Relaxed structures: β-AlIn0.25Ga0.75O3/β-In0.25Ga1.75O3 on β-AlIn0.25Ga0.75O3(001)

Each layer is strained to the substrate's lattice, and an alloy is one ordered cell. In a superlattice, the layers' middles were held while the interfaces relaxed.

A superlattice of the two layers (Al9Ga26In5O60), relaxed in r2SCAN:
100
Lattice="12.213 0 0 0 3.021 0 5.4393 0 28.5306" pbc="T T T"
O 8.076 1.51 0.453
O 1.856 0 0.697
Ga 4.523 1.51 1.061
Ga 10.908 0 1.19
O 5.529 0 1.339
O 11.911 1.51 1.466
In 7.611 0 1.79
Al 1.491 1.51 1.819
O 3.283 1.51 2.458
O 9.669 0 2.592
O 1.314 0 3.198
O 7.545 1.51 3.327
Al 3.147 0 3.789
Al 9.487 1.51 3.946
O 5.013 0 4.079
O 11.357 1.51 4.245
Ga 6.019 1.51 4.399
Al 12.263 0 4.508
O 2.841 1.51 4.886
O 9.189 0 5.036
O 6.689 1.51 6.076
O 12.666 0 6.255
Ga 3.173 1.51 6.681
Ga 9.554 0 6.831
O 4.169 0 6.984
O 10.545 1.51 7.124
In 6.249 0 7.421
Al 12.343 1.51 7.406
O 1.912 1.51 8.059
O 8.303 0 8.219
O 12.168 0 8.815
O 6.186 1.51 8.958
Al 13.988 0 9.405
Al 8.125 1.51 9.572
O 3.646 0 9.706
O 9.993 1.51 9.878
Ga 4.658 1.51 10.028
Al 10.9 0 10.127
O 13.698 1.51 10.505
O 7.83 0 10.661
O 5.318 1.51 11.706
O 11.312 0 11.863
Ga 14.041 1.51 12.296
Ga 8.194 0 12.46
O 2.808 0 12.614
O 9.182 1.51 12.755
Al 10.989 1.51 13.012
In 4.875 0 13.054
O 12.781 1.51 13.659
O 6.921 0 13.826
O 10.813 0 14.375
O 4.77 1.51 14.586
Ga 12.665 0 15.066
Ga 6.717 1.51 15.242
O 14.567 0 15.424
O 8.613 1.51 15.574
Ga 9.614 0 15.819
Ga 3.346 1.51 15.762
O 12.279 1.51 16.234
O 6.36 0 16.388
O 3.977 1.51 17.454
O 10.067 0 17.618
Ga 12.67 1.51 18.028
Ga 6.777 0 18.173
O 13.669 0 18.319
O 7.767 1.51 18.44
In 15.721 0 18.802
Ga 9.631 1.51 18.797
O 11.5 1.51 19.477
O 5.555 0 19.58
O 9.467 0 20.194
O 15.632 1.51 20.341
Ga 11.346 0 20.861
Ga 5.36 1.51 21
O 13.247 0 21.211
O 7.257 1.51 21.329
Ga 14.233 1.51 21.548
Ga 8.245 0 21.614
O 10.948 1.51 22.026
O 5.016 0 22.158
O 14.857 1.51 23.243
O 8.711 0 23.403
Ga 11.324 1.51 23.82
Ga 5.424 0 23.952
O 12.319 0 24.113
O 6.417 1.51 24.224
In 14.375 0 24.583
Ga 8.277 1.51 24.582
O 10.147 1.51 25.262
O 16.42 0 25.366
O 8.11 0 25.981
O 14.286 1.51 26.119
Ga 9.981 0 26.638
Ga 16.235 1.51 26.779
O 11.881 0 26.985
O 5.918 1.51 27.108
Ga 12.87 1.51 27.298
Ga 6.9 0 27.419
O 9.571 1.51 27.805
O 15.899 0 27.941
